Relaxed structures: ZnTa2O6

The amount of S in ZnTa2O6 was varied, by putting it in place of one O atom (site 1 of 2) in cells of 72, 36 and 18 atoms. In each cell the atoms and the lattice relaxed.

ZnTa2O6 (P42/mnm), relaxed in HSE06 (our DFT code):
{"group": "P4_2/mnm", "cell": {"a": 4.744, "c": 9.19}, "sites": [["O", "4f", 0.1873, 0.8127, 0.5], ["O", "8j", 0.2048, 0.7952, 0.1781], ["Ta", "4e", 0, 0, 0.3318], ["Zn", "2a", 0, 0, 0]]}

ZnTa2O6 (P42/mnm), relaxed in LDA+U (Quantum ESPRESSO):
{"group": "P4_2/mnm", "cell": {"a": 4.702, "c": 9.098}, "sites": [["O", "4f", 0.1906, 0.8094, 0.5], ["O", "8j", 0.2041, 0.7959, 0.176], ["Ta", "4e", 0, 0, 0.3321], ["Zn", "2a", 0, 0, 0]]}

ZnTa2O6 (P42/mnm), relaxed in r2SCAN+D3(BJ)-ATM (our DFT code):
{"group": "P4_2/mnm", "cell": {"a": 4.73, "c": 9.179}, "sites": [["O", "4f", 0.1895, 0.8105, 0.5], ["O", "8j", 0.2042, 0.7958, 0.1767], ["Ta", "4e", 0, 0, 0.3321], ["Zn", "2a", 0, 0, 0]]}

S substituting for O (site 1 of 2) in ZnTa2O6 (P42/mnm), 2.08% S, relaxed in HSE06 (our DFT code):
72
Lattice="0.006 9.5473 0 -9.5094 -0.0062 0 4.7577 4.7767 9.253" pbc="T T T"
Ta -2.378 2.388 1.546
O -5.716 0.999 1.646
Ta -7.044 2.436 1.626
O -3.805 3.791 1.627
O -5.722 5.7 1.624
O -0.962 5.771 1.641
Ta -7.07 7.104 1.571
Ta -2.389 7.175 1.57
O -3.764 8.59 1.641
O -8.467 3.871 1.689
O -8.53 8.486 1.743
O -1.074 0.978 1.813
O -1.408 3.401 2.946
O -6.122 8.132 2.939
Ta 0.002 4.798 3.045
O -3.353 6.184 2.955
O 1.436 6.188 3
O -1.399 8.128 2.968
O -3.391 11 2.981
O 1.424 10.972 2.993
O -6.144 3.373 3.065
Ta -4.709 4.756 3.091
Ta -4.732 9.564 3.087
Ta 0.014 9.584 3.061
Zn -2.363 2.384 4.611
O -3.833 3.892 4.594
O 0.885 3.894 4.625
O -5.621 5.673 4.591
O -0.892 5.665 4.621
Zn -7.115 7.154 4.623
Zn -2.376 7.168 4.587
O -3.866 8.664 4.609
O 0.925 8.669 4.64
O -5.644 10.436 4.613
O -0.863 10.45 4.643
Zn 2.381 11.945 4.647
Ta 0.02 4.793 6.147
Ta 0.049 9.533 6.143
Ta -4.744 4.807 6.173
O -3.333 6.196 6.241
O -1.386 8.15 6.169
Ta -4.75 9.568 6.189
O -3.316 10.959 6.234
O -6.157 3.351 6.266
O -1.37 3.361 6.295
O 1.36 6.23 6.253
O -6.16 8.171 6.288
O 1.405 10.961 6.279
O 3.683 5.755 7.421
O -3.709 8.648 7.545
O -3.772 13.263 7.491
O -0.958 5.776 7.588
Ta -2.286 7.213 7.608
O 0.953 8.568 7.607
O -0.965 10.477 7.61
O 3.796 10.548 7.593
O 0.994 13.367 7.593
Ta 2.379 7.165 7.688
Ta -2.312 11.88 7.663
Ta 2.369 11.952 7.664
Zn -0.015 4.769 9.244
S -3.707 6.21 9.244
O 1.505 6.277 9.244
O -1.512 7.997 9.244
O 3.276 8.052 9.244
Zn -4.718 9.536 9.244
Zn 0.074 9.571 9.244
O -3.272 11.079 9.244
O 1.496 11.07 9.244
O -1.488 12.819 9.244
O 3.26 12.801 9.244
Zn -4.587 13.714 9.244

S substituting for O (site 1 of 2) in ZnTa2O6 (P42/mnm), 2.08% S, relaxed in PBEsol (our DFT code):
72
Lattice="0.0059 9.5433 0 -9.4954 -0.006 0 4.7506 4.7747 9.2156" pbc="T T T"
Ta -2.377 2.387 1.539
O -5.706 0.995 1.624
Ta -7.033 2.442 1.613
O -3.799 3.792 1.607
O -5.715 5.689 1.606
O -0.962 5.766 1.623
Ta -7.061 7.097 1.562
Ta -2.386 7.172 1.563
O -3.759 8.591 1.623
O -8.448 3.877 1.667
O -8.515 8.485 1.727
O -1.07 0.973 1.79
O -1.404 3.396 2.944
O -6.113 8.125 2.937
Ta 0.003 4.796 3.036
O -3.35 6.183 2.955
O 1.432 6.188 3.001
O -1.395 8.124 2.967
O -3.385 11 2.979
O 1.42 10.97 2.985
O -6.136 3.365 3.071
Ta -4.704 4.75 3.08
Ta -4.729 9.561 3.073
Ta 0.014 9.577 3.051
Zn -2.355 2.385 4.592
O -3.811 3.88 4.576
O 0.894 3.882 4.606
O -5.625 5.68 4.57
O -0.905 5.672 4.602
Zn -7.099 7.153 4.605
Zn -2.381 7.16 4.568
O -3.851 8.651 4.591
O 0.939 8.654 4.621
O -5.65 10.44 4.595
O -0.874 10.455 4.626
Zn 2.37 11.935 4.628
Ta -4.737 4.802 6.145
Ta 0.016 4.792 6.124
O -1.385 8.14 6.126
Ta 0.046 9.525 6.117
O -6.145 3.349 6.229
O -3.33 6.195 6.211
O 1.359 6.231 6.218
Ta -4.742 9.564 6.161
O -3.312 10.957 6.196
O 1.401 10.958 6.242
O -1.368 3.356 6.26
O -6.149 8.164 6.252
O 3.681 5.747 7.407
O -3.697 8.652 7.529
O -3.764 13.259 7.469
O -0.956 5.77 7.572
Ta -2.282 7.217 7.583
O 0.951 8.567 7.589
O -0.964 10.464 7.59
O 3.789 10.541 7.574
Ta -2.31 11.872 7.635
Ta 2.365 11.946 7.633
O 0.991 13.365 7.574
Ta 2.374 7.162 7.658
Zn -0.015 4.768 9.206
S -3.714 6.215 9.206
O 1.49 6.265 9.206
O -1.488 8.01 9.206
O 3.29 8.054 9.206
Zn -4.718 9.535 9.206
Zn 0.07 9.566 9.206
O -3.278 11.06 9.206
O 1.483 11.058 9.206
O -1.475 12.82 9.206
O 3.265 12.806 9.206
Zn -4.584 13.728 9.206

S substituting for O (site 1 of 2) in ZnTa2O6 (P42/mnm), 2.08% S, relaxed in r2SCAN (our DFT code):
72
Lattice="0.0068 9.537 0 -9.4963 -0.0069 0 4.7515 4.772 9.2531" pbc="T T T"
Ta -2.376 2.384 1.545
O -5.702 0.998 1.637
Ta -7.03 2.442 1.622
O -3.801 3.788 1.619
O -5.714 5.688 1.617
O -0.96 5.761 1.63
Ta -7.06 7.094 1.569
Ta -2.388 7.167 1.569
O -3.761 8.584 1.632
O -8.451 3.875 1.677
O -8.522 8.476 1.734
O -1.075 0.965 1.797
O -6.115 8.121 2.948
O -1.403 3.39 2.953
Ta 0.004 4.794 3.047
O -3.348 6.18 2.965
O 1.435 6.185 3.011
O -1.398 8.114 2.979
O -3.382 10.991 2.992
O 1.422 10.964 2.997
O -6.136 3.364 3.08
Ta -4.702 4.749 3.095
Ta -4.726 9.554 3.089
Ta 0.013 9.571 3.061
Zn -2.355 2.383 4.611
O -3.815 3.88 4.595
O 0.892 3.881 4.624
O -5.622 5.674 4.592
O -0.902 5.666 4.62
Zn -7.1 7.149 4.623
Zn -2.378 7.157 4.588
O -3.852 8.646 4.61
O 0.937 8.652 4.639
O -5.647 10.431 4.614
O -0.87 10.446 4.642
Zn 2.374 11.929 4.646
Ta 0.019 4.789 6.145
Ta 0.05 9.521 6.139
Ta -4.738 4.799 6.173
O -3.329 6.192 6.237
O 1.362 6.226 6.242
O -1.384 8.136 6.154
Ta -4.741 9.559 6.188
O -3.31 10.95 6.223
O -6.149 3.342 6.255
O -1.37 3.356 6.286
O -6.148 8.156 6.281
O 1.404 10.952 6.269
O 3.677 5.737 7.437
O -3.77 13.248 7.5
O -0.951 5.77 7.597
Ta -2.279 7.214 7.612
O -3.699 8.647 7.557
O 0.951 8.56 7.615
O -0.963 10.46 7.617
O 3.792 10.533 7.604
O 0.991 13.356 7.602
Ta 2.375 7.156 7.689
Ta -2.308 11.866 7.665
Ta 2.364 11.939 7.665
Zn -0.014 4.767 9.244
S -3.691 6.198 9.244
O 1.492 6.263 9.244
O -1.489 8.007 9.244
O 3.283 8.049 9.244
Zn -4.718 9.53 9.244
Zn 0.068 9.556 9.244
O 1.484 11.049 9.244
O -3.275 11.058 9.244
O -1.476 12.812 9.244
O 3.26 12.795 9.244
Zn -4.588 13.714 9.244

S substituting for O (site 1 of 2) in ZnTa2O6 (P42/mnm), 2.08% S, relaxed in r2SCAN+D3(BJ)-ATM (our DFT code):
72
Lattice="0.0073 9.5193 0 -9.4766 -0.0075 0 4.742 4.7634 9.2418" pbc="T T T"
Ta -2.371 2.378 1.542
O -5.689 0.995 1.632
Ta -7.014 2.44 1.619
O -3.793 3.781 1.616
O -5.702 5.675 1.614
O -0.958 5.749 1.625
Ta -7.046 7.08 1.566
Ta -2.382 7.152 1.566
O -3.753 8.569 1.627
O -8.431 3.871 1.672
O -8.504 8.461 1.728
O -1.072 0.958 1.787
O -6.102 8.104 2.947
O -1.398 3.381 2.951
Ta 0.005 4.785 3.044
O -3.341 6.169 2.965
O 1.432 6.176 3.01
O -1.394 8.098 2.978
O 1.419 10.945 2.992
O -3.374 10.972 2.992
O -6.123 3.356 3.081
Ta -4.692 4.739 3.092
Ta -4.716 9.536 3.085
Ta 0.014 9.553 3.058
Zn -2.347 2.382 4.605
O -3.803 3.872 4.591
O 0.893 3.872 4.618
O -5.612 5.665 4.587
O -0.904 5.655 4.614
Zn -7.082 7.138 4.618
Zn -2.375 7.142 4.583
O -3.842 8.628 4.605
O 0.939 8.635 4.632
O -5.639 10.411 4.609
O -0.87 10.428 4.636
Zn 2.367 11.905 4.64
Ta 0.019 4.78 6.138
O -1.381 8.12 6.141
Ta 0.05 9.503 6.131
O -6.136 3.334 6.245
Ta -4.728 4.789 6.165
O -3.323 6.182 6.23
O 1.361 6.216 6.231
Ta -4.73 9.541 6.178
O -3.303 10.932 6.213
O -1.368 3.348 6.276
O -6.133 8.137 6.272
O 1.401 10.933 6.258
O 3.67 5.722 7.436
O -3.762 13.224 7.494
O -0.947 5.759 7.591
Ta -2.272 7.203 7.604
O 0.949 8.545 7.607
O -3.689 8.634 7.551
O -0.96 10.438 7.609
O 3.784 10.512 7.598
O 0.989 13.332 7.595
Ta 2.371 7.142 7.681
Ta -2.304 11.844 7.657
Ta 2.36 11.916 7.657
Zn -0.014 4.758 9.232
S -3.684 6.191 9.232
O 1.486 6.25 9.232
O -1.48 7.995 9.232
O 3.279 8.035 9.232
Zn -4.708 9.511 9.232
Zn 0.067 9.537 9.232
O -3.27 11.035 9.232
O 1.479 11.026 9.232
O -1.47 12.79 9.232
O 3.253 12.774 9.232
Zn -4.582 13.696 9.232

S substituting for O (site 1 of 2) in ZnTa2O6 (P42/mnm), 4.17% S, relaxed in HSE06 (our DFT code):
36
Lattice="-4.7807 4.7492 0 -4.8013 -4.7693 0 4.791 0.0101 9.337" pbc="T T T"
O -1.604 -1.553 0.009
O -6.297 -1.5 0.009
Zn -4.806 0.026 0.009
Zn -0.578 0.088 0.009
S -8.162 1.055 0.009
O -3.246 1.499 0.009
Ta -2.416 2.423 1.592
Ta -2.358 -2.32 1.707
O -3.762 -0.941 1.677
O -5.674 1.051 1.712
O -1.079 0.92 1.774
O -3.859 3.663 1.857
O -6.162 -1.389 2.935
O -3.388 -3.354 3.022
O -1.438 -1.405 3.141
Ta -4.745 0.034 3.099
O -3.322 1.388 3.061
Ta 0.016 0.026 3.158
O -5.666 0.892 4.644
Zn -2.37 2.399 4.609
Zn -2.38 -2.36 4.745
O -3.894 -0.886 4.659
O 0.897 -0.876 4.696
O -0.875 0.902 4.711
Ta -4.775 0.016 6.196
O -1.427 3.354 6.214
Ta 0.046 0.044 6.256
O -3.378 1.405 6.333
O 1.469 1.398 6.294
O -1.371 -1.379 6.419
O -3.869 -1.096 7.497
O -1.089 -3.84 7.58
O -0.883 1.061 7.643
Ta -2.347 2.439 7.647
O 1.029 -0.931 7.678
Ta -2.426 -2.336 7.762

S substituting for O (site 1 of 2) in ZnTa2O6 (P42/mnm), 4.17% S, relaxed in PBEsol (our DFT code):
36
Lattice="-4.7783 4.7399 0 -4.7979 -4.759 0 4.7881 0.0096 9.3011" pbc="T T T"
O -6.288 -1.481 0.009
O -1.588 -1.532 0.009
Zn -4.798 0.015 0.009
Zn -0.558 0.094 0.009
S -8.146 1.039 0.009
O -3.257 1.486 0.009
Ta -2.421 2.416 1.583
Ta -2.346 -2.313 1.695
O -3.76 -0.935 1.651
O -5.659 1.058 1.689
O -1.08 0.916 1.759
O -3.871 3.653 1.838
O -6.16 -1.381 2.926
O -3.387 -3.35 3.012
Ta -4.742 0.028 3.085
O -3.314 1.386 3.063
O -1.445 -1.402 3.151
Ta 0.01 0.027 3.151
O -3.884 -0.899 4.638
O -5.673 0.904 4.62
Zn -2.375 2.389 4.594
Zn -2.384 -2.361 4.725
O 0.904 -0.889 4.68
O -0.885 0.914 4.699
Ta -4.778 0.018 6.167
Ta 0.046 0.037 6.234
O -1.436 3.347 6.168
O -3.377 1.399 6.307
O 1.474 1.396 6.255
O -1.372 -1.371 6.392
O -3.881 -1.096 7.48
O -1.09 -3.834 7.56
O -0.871 1.068 7.629
Ta -2.336 2.436 7.624
Ta -2.43 -2.334 7.735
O 1.028 -0.925 7.667

S substituting for O (site 1 of 2) in ZnTa2O6 (P42/mnm), 4.17% S, relaxed in r2SCAN (our DFT code):
36
Lattice="-4.773 4.7423 0 -4.7964 -4.7653 0 4.7847 0.0115 9.3376" pbc="T T T"
O -6.285 -1.49 0.009
O -1.585 -1.541 0.009
Zn -4.788 0.009 0.009
Zn -0.563 0.087 0.009
S -8.159 1.063 0.009
O -3.251 1.488 0.009
Ta -2.419 2.42 1.59
Ta -2.341 -2.319 1.704
O -3.755 -0.935 1.665
O -5.657 1.05 1.701
O -1.082 0.913 1.767
O -3.868 3.655 1.845
O -6.158 -1.388 2.94
O -3.383 -3.352 3.027
Ta -4.734 0.025 3.1
O -3.315 1.388 3.074
O -1.444 -1.404 3.158
Ta 0.01 0.032 3.162
O -5.667 0.9 4.642
Zn -2.369 2.392 4.612
Zn -2.38 -2.361 4.744
O -3.883 -0.898 4.659
O 0.902 -0.886 4.696
O -0.882 0.911 4.713
Ta -4.774 0.021 6.193
O -1.432 3.349 6.197
Ta 0.051 0.036 6.256
O -3.371 1.402 6.328
O 1.47 1.4 6.281
O -1.374 -1.377 6.415
O -3.88 -1.098 7.51
O -1.093 -3.841 7.588
O 1.03 -0.923 7.69
O -0.873 1.061 7.654
Ta -2.329 2.434 7.651
Ta -2.431 -2.334 7.765

S substituting for O (site 1 of 2) in ZnTa2O6 (P42/mnm), 4.17% S, relaxed in r2SCAN+D3(BJ)-ATM (our DFT code):
36
Lattice="-4.7634 4.7313 0 -4.7883 -4.7557 0 4.7758 0.0122 9.325" pbc="T T T"
O -6.273 -1.487 0.009
O -1.579 -1.536 0.009
Zn -4.781 0.007 0.009
Zn -0.553 0.083 0.009
S -8.138 1.056 0.009
O -3.247 1.481 0.009
Ta -2.416 2.413 1.587
Ta -2.334 -2.313 1.701
O -3.749 -0.933 1.659
O -5.643 1.048 1.696
O -1.079 0.911 1.762
O -3.868 3.646 1.836
O -6.151 -1.384 2.937
O -3.376 -3.346 3.024
Ta -4.726 0.023 3.096
O -3.307 1.384 3.072
O -1.444 -1.4 3.158
Ta 0.01 0.033 3.158
O -5.657 0.9 4.635
Zn -2.363 2.388 4.605
Zn -2.376 -2.356 4.738
O -3.875 -0.9 4.653
O 0.901 -0.888 4.689
O -0.881 0.912 4.707
Ta -4.765 0.021 6.185
Ta 0.05 0.035 6.247
O -1.431 3.343 6.184
O -3.363 1.397 6.319
O 1.468 1.396 6.271
O -1.375 -1.372 6.406
O -3.88 -1.098 7.507
O -1.092 -3.833 7.581
O -0.867 1.06 7.646
Ta -2.322 2.431 7.642
O 1.026 -0.921 7.683
Ta -2.429 -2.33 7.756

S substituting for O (site 1 of 2) in ZnTa2O6 (P42/mnm), 8.33% S, relaxed in HSE06 (our DFT code):
18
Lattice="4.8155 -0.0066 0 -0.0065 4.8155 0 0 0 9.5198" pbc="T T T"
Zn 4.052 0.225 0.006
S 1.419 1.094 0.006
O 3.207 3.226 0.006
Ta 2.442 2.508 1.761
O 3.835 0.989 1.871
O 1.047 3.766 1.934
O 1.486 1.428 3.129
O 3.476 3.382 3.128
Ta 0.084 0.056 3.216
O 3.975 0.893 4.766
Zn 2.461 2.432 4.766
O 0.953 3.956 4.766
Ta 0.084 0.056 6.315
O 1.486 1.428 6.402
O 3.476 3.382 6.404
O 1.047 3.766 7.598
O 3.835 0.989 7.66
Ta 2.442 2.508 7.77

S substituting for O (site 1 of 2) in ZnTa2O6 (P42/mnm), 8.33% S, relaxed in PBEsol (our DFT code):
18
Lattice="4.8069 -0.0082 0 -0.0082 4.804 0 0 0 9.4882" pbc="T T T"
Zn 4.053 0.233 0.006
S 1.416 1.077 0.006
O 3.213 3.232 0.006
Ta 2.439 2.502 1.747
O 3.832 0.99 1.855
O 1.035 3.76 1.908
O 1.483 1.423 3.123
O 3.466 3.37 3.132
Ta 0.081 0.051 3.209
O 3.951 0.899 4.75
Zn 2.453 2.417 4.75
O 0.963 3.932 4.75
Ta 0.081 0.051 6.291
O 1.483 1.423 6.376
O 3.466 3.37 6.367
O 3.832 0.99 7.644
O 1.035 3.76 7.591
Ta 2.439 2.502 7.753

S substituting for O (site 1 of 2) in ZnTa2O6 (P42/mnm), 8.33% S, relaxed in r2SCAN (our DFT code):
18
Lattice="4.8099 -0.0037 0 -0.0036 4.8069 0 0 0 9.5231" pbc="T T T"
Zn 4.077 0.219 0.006
S 1.411 1.101 0.006
O 3.222 3.234 0.006
Ta 2.445 2.507 1.757
O 3.83 0.985 1.862
O 1.039 3.762 1.922
O 1.484 1.427 3.137
O 3.468 3.375 3.142
Ta 0.082 0.056 3.22
O 3.958 0.903 4.767
Zn 2.457 2.426 4.767
O 0.961 3.938 4.767
Ta 0.082 0.056 6.314
O 1.484 1.427 6.398
O 3.468 3.375 6.393
O 1.039 3.762 7.612
O 3.83 0.985 7.673
Ta 2.445 2.507 7.777

S substituting for O (site 1 of 2) in ZnTa2O6 (P42/mnm), 8.33% S, relaxed in LDA+U (Quantum ESPRESSO):
18
Lattice="4.7678 -0.0031 0 -0.0031 4.756 0 0 0 9.427" pbc="T T T"
Zn 4.055 0.216 0.006
S 1.414 1.061 0.006
O 3.199 3.205 0.006
Ta 2.425 2.477 1.73
O 3.806 0.991 1.834
O 1.015 3.729 1.876
O 1.474 1.412 3.104
O 3.432 3.348 3.121
Ta 0.075 0.046 3.19
O 3.913 0.907 4.719
Zn 2.429 2.387 4.719
O 0.963 3.885 4.719
Ta 0.075 0.046 6.248
O 1.474 1.412 6.334
O 3.432 3.348 6.317
O 3.806 0.991 7.604
O 1.015 3.729 7.563
Ta 2.425 2.477 7.708

S substituting for O (site 1 of 2) in ZnTa2O6 (P42/mnm), 8.33% S, relaxed in r2SCAN+D3(BJ)-ATM (our DFT code):
18
Lattice="4.7998 -0.0023 0 -0.0022 4.7955 0 0 0 9.5108" pbc="T T T"
Zn 4.076 0.217 0.006
S 1.412 1.096 0.006
O 3.221 3.228 0.006
Ta 2.441 2.503 1.753
O 3.824 0.985 1.857
O 1.031 3.752 1.912
O 1.483 1.424 3.134
O 3.458 3.37 3.141
Ta 0.082 0.055 3.216
O 3.947 0.905 4.761
Zn 2.453 2.42 4.761
O 0.962 3.925 4.761
Ta 0.082 0.055 6.306
O 1.483 1.424 6.389
O 3.458 3.37 6.382
O 1.031 3.752 7.61
O 3.824 0.985 7.665
Ta 2.441 2.503 7.769
